Relaxed structures from a DFT study of an As vacancy near the interface of Al2O3 on cation-terminated In0.5Ga0.5As(001)

They can include metastable forms and reference structures, such as a clean host or a free molecule. Learned potentials proposed many of the starting structures, and made any amorphous part.

A periodic cell (Al116As95Ga56H4In56O196, net moment 1 μB), relaxed in HSE06:
523
Lattice="11.849 11.7451 0 -11.849 11.7451 0 0.4268 0.5867 31.418" pbc="T T T"
In -5.34 5.686 0.05
In -5.336 17.39 0.026
Ga -2.777 3.142 0.07
O -3.977 10.599 0.126
O 7.874 10.606 0.122
In -11.319 11.858 0.102
In 0.482 11.865 0.077
Ga -2.761 14.889 0.096
Ga 2.677 3.323 0.248
Ga 2.659 15.063 0.248
In -0.447 6.629 0.282
In -0.413 18.37 0.269
In -5.691 11.823 0.467
In 6.138 11.809 0.458
Ga 2.916 9.181 0.842
Ga 8.975 9.289 0.827
Ga -8.89 9.177 0.867
Ga -2.891 9.286 0.861
As 4.39 4.764 1.521
As 4.403 16.498 1.526
As -1.604 4.724 1.656
As 7.537 7.488 1.731
As -4.191 13.567 1.683
As 7.656 13.552 1.657
As -1.579 16.477 1.656
As -4.337 7.524 1.827
As 1.536 7.49 1.825
As 1.669 13.425 1.847
As 1.569 19.227 1.826
As -1.323 10.799 1.909
As 10.564 10.782 1.874
As -10.122 13.426 1.86
As 4.429 10.639 2.01
As -7.387 10.651 2.031
In 0.051 3.229 3.102
In -5.922 15.036 3.081
In 0.031 14.979 3.148
In 5.948 15.018 3.073
Ga 3.097 6.102 3.19
Ga 9.038 12.112 3.226
Ga 3.134 17.85 3.194
Ga -2.939 17.861 3.225
Ga -2.956 6.096 3.261
In 6.01 8.973 3.273
In 0.079 9.136 3.314
Ga -2.825 12.139 3.293
In 0.111 20.878 3.309
In -5.806 9.09 3.412
Ga -8.787 12.105 3.44
Ga 3.01 12.101 3.405
As 1.677 4.649 4.622
As 7.654 10.531 4.623
As -4.326 16.434 4.646
As 1.716 16.385 4.628
As -1.516 1.843 4.71
As -4.31 4.626 4.698
As -7.482 7.619 4.745
As -1.554 7.613 4.694
As 4.337 7.621 4.72
As 4.485 13.552 4.713
As -1.517 19.337 4.672
As -10.137 10.551 4.801
As 1.675 10.56 4.806
As -4.247 10.73 4.839
As -7.33 13.569 4.761
As -1.59 13.654 4.784
Ga 3.054 3.249 6.144
In 0.094 6.137 6.108
In 5.966 6.145 6.143
Ga 8.977 9.069 6.143
In 6.058 11.991 6.118
In 0.05 12.122 6.143
In 0.139 17.891 6.101
In 0.068 0.32 6.161
Ga -2.905 3.222 6.19
In -5.854 6.137 6.163
Ga -8.782 9.101 6.248
Ga -2.919 9.095 6.159
Ga 3.036 9.092 6.234
Ga 3.07 14.975 6.16
Ga -3.057 15.039 6.272
In -5.718 12.341 6.5
As 1.709 1.743 7.623
As 4.479 4.604 7.633
As -1.497 4.682 7.619
As 1.705 7.547 7.635
As -4.25 7.608 7.634
As 7.605 7.595 7.605
As -1.473 10.529 7.607
As -7.389 10.598 7.643
As 4.455 10.554 7.634
As 10.333 10.552 7.607
As 1.713 13.491 7.627
As 7.61 13.457 7.643
As 4.413 16.426 7.649
As -1.483 16.454 7.598
As 1.682 19.349 7.65
In -5.599 14.554 8.583
In 0.094 3.188 9.082
Ga -2.859 6.139 9.085
Ga 3.106 6.072 9.093
In 0.117 9.02 9.1
In -5.872 9.055 9.085
In 6.028 9.057 9.093
Ga -8.785 12.007 9.124
Ga 3.075 12.011 9.091
Ga 8.984 11.994 9.108
In 6.016 14.943 9.093
In 0.095 14.964 9.05
Ga -2.866 17.859 9.075
Ga 3.041 17.876 9.107
In 0.049 20.809 9.081
Ga -2.596 11.651 9.431
As -4.269 16.233 10.342
As -7.341 13.53 10.439
As -10.204 10.535 10.546
As 1.691 10.526 10.542
As -4.226 4.679 10.553
As 1.685 4.668 10.551
As 4.452 7.549 10.552
As -1.487 7.571 10.583
As 7.617 10.519 10.57
As -1.468 13.469 10.575
As 4.422 13.484 10.568
As 10.358 13.464 10.572
As 1.656 16.428 10.567
As -1.521 19.321 10.566
As 4.42 19.315 10.583
As -4.28 10.437 10.665
Ga 3.093 3.192 11.944
In -5.772 17.75 11.935
Ga -2.85 3.217 12.013
Ga 3.038 9.01 11.972
Ga 8.958 9.017 12.029
In 6.056 12.033 12.016
In -5.841 12.084 12.006
Ga -2.906 14.962 11.98
Ga 3.036 14.964 11.998
Ga 2.994 20.784 11.974
In 0.123 6.115 12.074
Ga -2.86 8.965 12.096
In 0.127 11.961 12.08
In 11.934 11.985 12.066
In 0.083 17.888 12.07
In 6.047 17.874 12.065
As -7.447 10.506 13.349
As 1.687 1.796 13.448
As 4.413 10.494 13.357
As -1.472 4.635 13.539
As 4.44 4.631 13.457
As 1.684 7.622 13.546
As -1.514 10.472 13.506
As 10.311 10.474 13.492
As -4.22 13.528 13.483
As 1.665 13.546 13.489
As 7.631 13.539 13.486
As -1.501 16.369 13.507
As 4.419 16.394 13.487
As -4.214 19.24 13.499
As 1.662 19.374 13.548
As -4.201 7.537 13.611
In 6.006 9.079 14.841
Ga -8.77 12.005 14.76
Ga 3.089 11.995 14.767
Ga 3.083 6.097 14.923
In -5.859 9.138 14.881
Ga -2.854 12.022 14.896
Ga 8.988 12.016 14.894
Ga 3.054 17.857 14.939
In -5.868 14.929 14.993
In 5.982 14.933 14.993
Ga -2.831 17.79 15.045
In -0.038 20.738 15.05
In 0.113 3.2 15.064
Ga -2.807 6.035 15.09
In -0.013 8.979 15.06
In 0.074 14.959 15.075
As -10.252 10.699 16.217
As 1.607 10.695 16.227
As 7.441 10.728 16.283
As -4.394 10.754 16.308
As -7.326 13.213 16.334
As 4.523 13.219 16.334
As 4.516 7.552 16.37
As 4.506 19.311 16.372
As 1.78 4.686 16.475
As -1.474 13.337 16.483
As 10.38 13.337 16.47
As -4.204 16.275 16.521
As 7.643 16.272 16.534
As 1.755 16.438 16.481
As -1.44 7.433 16.68
As -1.459 19.174 16.657
Ga 2.917 9.043 17.413
Ga 2.902 20.795 17.41
Ga -3.08 9.102 17.495
Ga 8.761 9.097 17.487
Ga -8.762 14.646 17.639
Ga 3.079 14.651 17.634
In -5.43 6.444 17.794
In -5.424 18.18 17.797
In 0.421 12.249 18.013
In -11.429 12.252 18.005
Ga -2.977 14.56 18.004
Ga 8.878 14.55 17.999
O 1.548 7.993 18.16
O 1.535 19.742 18.159
In 0.52 6.18 18.294
In -5.751 12.137 18.286
In 6.099 12.122 18.276
In 0.494 17.934 18.297
O 7.391 8.149 18.391
O -4.458 8.155 18.387
O 1.633 2.124 18.591
O 1.629 13.87 18.59
O -3.995 13.236 18.932
O 7.856 13.223 18.921
O 4.344 15.079 18.947
H -2.198 3.686 19.021
O -7.5 15.077 18.954
H -2.204 15.448 19.02
O -9.004 10.012 19.088
O 2.853 10.006 19.09
O -3.073 10.153 19.115
O 8.774 10.151 19.105
O 3.391 6.02 19.521
O 3.393 17.766 19.515
Al 1.387 8.977 19.594
O -7.483 12.448 19.605
O 4.367 12.446 19.599
Al 1.381 20.728 19.593
O -6.091 10.258 19.669
O 5.762 10.258 19.667
O 0.744 4.625 19.759
Al 4.596 4.837 19.799
Al -4.603 9.294 19.753
O -0.302 9.35 19.849
Al 7.249 9.291 19.752
O 0.743 16.374 19.76
Al 4.597 16.582 19.794
O -5.764 17.575 19.787
O 6.085 17.577 19.783
O -0.31 21.093 19.848
O -0.186 11.777 19.932
O 11.667 11.773 19.924
Al 1.182 2.961 20.077
Al -1.631 10.638 20.127
Al 10.214 10.638 20.119
Al -7.781 10.789 20.144
Al 4.073 10.789 20.145
Al 1.18 14.709 20.075
O -0.024 6.964 20.463
O -0.036 18.708 20.461
Al -7.442 13.994 20.585
Al 4.41 13.993 20.577
Al 8.043 13.222 20.745
O -0.347 2.502 20.831
Al -3.807 13.225 20.754
O -0.35 14.251 20.826
O -5.543 13.959 20.905
O 6.309 13.958 20.893
Al 3.128 6.812 21.004
O 2.303 8.322 20.955
Al 3.128 18.558 20.996
O 2.299 20.066 20.95
O 2.631 2.937 21.095
O -2.247 12.234 21.114
O 9.604 12.232 21.104
O 2.631 14.682 21.091
Al 0.489 5.518 21.242
O -4.623 8.207 21.189
O 7.224 8.208 21.19
Al 0.486 17.265 21.243
Al -0.802 8.342 21.337
Al -0.809 20.089 21.335
Al -5.619 6.711 21.352
Al 6.229 6.711 21.355
O -2.224 9.527 21.398
O -7.065 15.771 21.384
O 4.786 15.769 21.377
O -2.232 21.277 21.395
O -3.246 14.845 21.499
O 8.606 14.84 21.494
Al -0.394 12.589 21.621
Al 11.461 12.58 21.609
O -8.629 10.628 21.794
O 3.224 10.628 21.795
Al -1.518 3.284 21.949
O -4.469 11.94 21.93
O 7.383 11.94 21.924
Al -1.519 15.032 21.945
Al -5.105 15.437 21.914
Al 6.747 15.433 21.903
O 2.15 5.661 21.991
O 4.585 6.93 21.985
O 2.15 17.41 21.988
O 4.584 18.676 21.979
O -0.856 4.912 22.228
O -7.507 12.944 22.177
O 4.345 12.943 22.171
O -0.858 16.659 22.232
O 6.97 17.184 22.346
Al 3.1 4.088 22.442
O -10.57 12.676 22.385
O 1.28 12.674 22.384
Al 3.1 15.832 22.436
O -4.884 17.188 22.355
O -1.914 7.39 22.469
Al -3.317 8.548 22.486
O 0.376 9.046 22.526
Al 2.192 9.256 22.468
O -1.92 19.139 22.466
Al -3.322 20.298 22.488
O 0.373 20.79 22.523
Al 2.189 21 22.465
Al -5.828 12.842 22.619
Al 6.024 12.839 22.613
Al -2.832 11.499 22.805
Al 9.022 11.496 22.797
Al -8.946 12.114 22.819
Al 2.906 12.117 22.815
O -0.947 11.436 23.009
O 10.907 11.435 22.995
O -0.808 2.34 23.271
O -0.808 14.072 23.256
O 6.568 14.441 23.35
O -5.285 14.444 23.36
Al -1.529 6.03 23.489
Al -1.537 17.781 23.488
O 1.642 3.75 23.615
O 2.917 8.105 23.629
O 1.636 15.497 23.606
O 2.917 19.852 23.625
O 4.189 4.766 23.699
O -3.263 9.961 23.652
O 8.588 9.965 23.653
O 4.187 16.511 23.692
Al 1.06 2.067 23.786
Al 3.841 6.569 23.805
O -4.214 7.687 23.827
O 7.633 7.696 23.829
Al -0.008 10.224 23.809
Al 1.068 13.811 23.785
Al 3.834 18.312 23.794
Al -0.008 21.97 23.804
Al -4.521 5.983 24.03
O -2.967 12.906 23.957
O 8.893 12.9 23.952
Al -4.539 17.74 24.041
O 1.825 10.332 24.059
O 1.823 22.076 24.057
O -2.858 5.177 24.243
O -2.867 16.934 24.244
O -0.063 6.36 24.446
O -5.637 12.213 24.385
O 6.219 12.212 24.381
O -9.023 13.031 24.361
O 2.831 13.039 24.355
O -0.069 18.112 24.441
Al -4.472 13.523 24.599
Al 7.388 13.521 24.583
Al 1.219 5.111 24.733
O 5.307 6.823 24.742
Al 1.211 16.859 24.721
O 5.295 18.561 24.739
Al -1.507 13.442 24.914
Al 10.339 13.449 24.926
Al -3.643 8.948 25.086
Al 2.431 8.981 25.088
Al 8.206 8.953 25.089
Al 2.429 20.724 25.087
O 0.269 1.467 25.239
O -0.792 9.567 25.237
O 0.271 13.212 25.235
Al -6.785 16.42 25.248
Al 5.062 16.444 25.245
O -5.023 16.544 25.245
O 6.827 16.549 25.242
O 2.655 17.694 25.241
O -0.793 21.317 25.232
O 2.662 5.947 25.255
O -5.466 9.557 25.391
O 6.386 9.563 25.401
O -2.345 7.576 25.549
O -2.347 19.326 25.552
Al -3.288 4.157 25.729
Al -0.418 7.776 25.703
Al -3.287 15.902 25.72
Al -0.421 19.527 25.702
O -1.581 3.379 25.817
O -1.584 15.121 25.793
Al -6.427 8.171 25.886
Al 5.426 8.176 25.898
Al -5.735 11.239 25.867
Al 6.122 11.248 25.871
Al -8.125 13.225 25.885
Al 3.724 13.24 25.882
O 7.875 14.274 26.036
O -7.204 14.795 25.97
O 4.637 14.814 25.97
O -3.98 14.276 26.055
O 1.275 8.321 26.207
O 3.755 8.775 26.209
O 1.272 20.072 26.209
O 3.753 20.51 26.21
O 1.065 4.319 26.32
O -2.068 12.262 26.29
O 9.78 12.269 26.302
O 1.056 16.069 26.307
O -7.237 11.83 26.546
O 4.622 11.851 26.546
O -3.228 9.716 26.677
O 8.625 9.719 26.68
Al -1.533 10.521 26.694
Al 10.317 10.526 26.69
Al 0.773 1.065 26.84
Al 0.768 12.812 26.841
O 4.554 5.377 26.91
O 4.542 17.14 26.907
Al 2.644 5.123 27.026
Al 2.637 16.871 27.01
Al -0.392 3.679 27.11
O -0.688 6.586 27.06
Al -2.451 6.675 27.057
O -5.269 7.499 27.092
O 6.597 7.487 27.085
O 0.274 11.196 27.065
O -9.424 13.25 27.126
O 2.422 13.253 27.12
Al -0.402 15.427 27.096
O -0.69 18.331 27.054
Al -2.453 18.419 27.057
O 0.28 22.939 27.064
O -4.868 12.071 27.217
O 6.988 12.072 27.228
O -3.132 5.082 27.259
O -3.112 16.814 27.258
Al -3.36 13.051 27.378
Al 8.486 13.075 27.393
Al 2.626 8.113 27.591
Al 2.63 19.858 27.594
Al -6.975 15.428 27.738
Al 4.861 15.448 27.737
O -0.262 2.078 27.887
O -0.269 13.831 27.876
O 1.942 6.473 27.986
Al -4.199 8.866 28.021
Al 7.659 8.866 28.025
O 1.944 18.219 27.975
Al 5.62 6.351 28.128
Al 5.601 18.115 28.139
O 3.125 3.828 28.215
O -1.006 9.48 28.215
O 3.112 15.581 28.207
O -0.995 21.217 28.201
O 4.189 7.582 28.397
O -5.77 9.742 28.434
O 6.09 9.714 28.445
Al -6.409 12.132 28.358
Al 5.442 12.16 28.355
Al 0.286 17.97 28.444
O 4.185 19.337 28.421
Al 0.283 6.228 28.456
O -2.968 7.495 28.46
O -6.917 13.859 28.473
O 4.928 13.88 28.476
O -3.06 14.443 28.529
O 8.682 14.465 28.53
O -5.57 16.381 28.477
O 6.245 16.413 28.495
O -2.964 19.237 28.467
Al 0.39 10.433 28.616
Al 0.408 22.157 28.604
O -0.07 4.514 28.699
O 1.987 9.551 28.677
Al -3.831 15.99 28.725
Al 7.98 16.023 28.732
O -0.075 16.259 28.687
O 2 21.285 28.689
O -2.592 12.091 28.842
Al -8.745 13.717 28.761
Al 3.099 13.726 28.755
O 9.28 12.122 28.863
O -8.114 11.921 29.145
O 3.74 11.93 29.139
Al -1.242 13.155 29.238
Al 10.682 13.1 29.266
Al -6.627 8.599 29.427
Al 5.214 8.579 29.423
Al -1.832 20.246 29.449
Al -1.847 8.502 29.456
O -3.394 9.536 29.498
O 8.481 9.552 29.49
O -0.389 7.215 29.684
Al 3.051 10.501 29.748
O -0.067 11.781 29.73
O -0.377 18.956 29.676
O -0.019 23.491 29.741
O 6.186 7.121 29.756
O -5.648 7.151 29.763
Al -8.793 10.493 29.769
Al -3.766 11.187 29.783
Al 8.094 11.201 29.777
O -5.318 12.056 29.843
O 6.53 12.053 29.836
O 1.736 2.138 29.924
O 1.736 13.891 29.919
Al 0.654 3.544 30.032
Al 0.651 15.293 30.02
O -3.533 16.509 30.448
O -3.543 4.797 30.453
O -0.948 2.682 30.558
O -7.633 9.407 30.589
O 4.193 9.397 30.573
O -0.951 14.439 30.563
H -7.706 14.999 30.695
H 4.137 14.992 30.711
O 1.5 4.644 31.089
O 1.496 16.401 31.074
O -1.424 8.806 31.191
O 2.158 10.802 31.232
O -1.39 20.555 31.176
O -9.66 10.792 31.265
